Relaxed point defects in KBa7Hf8N16 (P4mm)

Each is one defect in a periodic cell, named by the atoms that it adds and removes. Nearby atoms may have rearranged, and its site needn't be the most stable one. Unless it was free, the lattice is the bulk crystal's, which may come from another functional.

One N vacancy (Ba14Hf16K2N31), relaxed in r2SCAN:
63
Lattice="-8.2346 -8.2346 0 0 8.2346 8.4475 -16.4692 16.4692 16.895" pbc="T T T"
Hf -8.235 -4.12 3.524
Hf -4.114 0 3.524
N -4.112 2.06 4.245
N -2.06 4.112 4.245
N -8.235 -2.079 4.269
N -6.156 0 4.269
Hf -10.294 -2.059 4.991
Hf -6.176 2.059 4.991
N -10.348 2.113 6.966
N -6.122 2.113 6.966
N -6.109 6.109 6.961
N -2.113 6.122 6.966
K -8.235 0 7.097
Ba -12.337 0 7.181
Ba -8.235 4.103 7.181
Ba -4.117 4.117 7.154
Ba -14.481 1.989 9.688
Ba -10.412 2.178 9.692
Ba -10.223 6.246 9.688
Ba -6.246 6.246 9.688
N -12.352 4.117 9.989
N -8.235 4.09 9.99
N -4.09 8.235 9.99
N -8.235 8.235 10.074
Hf -16.469 4.12 11.972
Hf -12.352 4.117 11.98
Hf -12.355 8.235 11.972
Hf -8.235 8.235 12.031
N -16.469 6.194 12.718
N -12.357 6.175 12.693
N -14.429 8.235 12.718
N -10.313 8.235 12.716
N -12.357 10.295 12.693
N -8.235 10.313 12.716
N -10.295 12.357 12.693
N -6.175 12.357 12.693
Hf -18.54 6.163 13.446
Hf -14.398 6.163 13.446
Hf -14.398 10.306 13.446
Hf -10.294 10.294 13.439
N -18.595 10.361 15.408
N -14.343 10.361 15.408
N -10.361 14.343 15.408
N -14.356 14.356 15.414
Ba -20.601 8.235 15.628
K -16.469 8.235 15.632
Ba -16.469 12.367 15.628
Ba -12.352 12.352 15.602
Ba -18.458 10.223 18.135
Ba -22.526 10.412 18.139
Ba -18.647 14.292 18.139
Ba -14.292 14.292 18.139
N -20.587 12.352 18.436
N -16.469 12.379 18.438
N -12.379 16.469 18.438
Hf -20.587 12.352 20.428
Hf -16.469 16.469 20.613
N -20.582 14.409 21.14
N -14.409 20.582 21.14
N -18.51 16.469 21.166
N -16.469 18.51 21.166
Hf -22.645 14.41 21.886
Hf -18.54 18.54 21.893
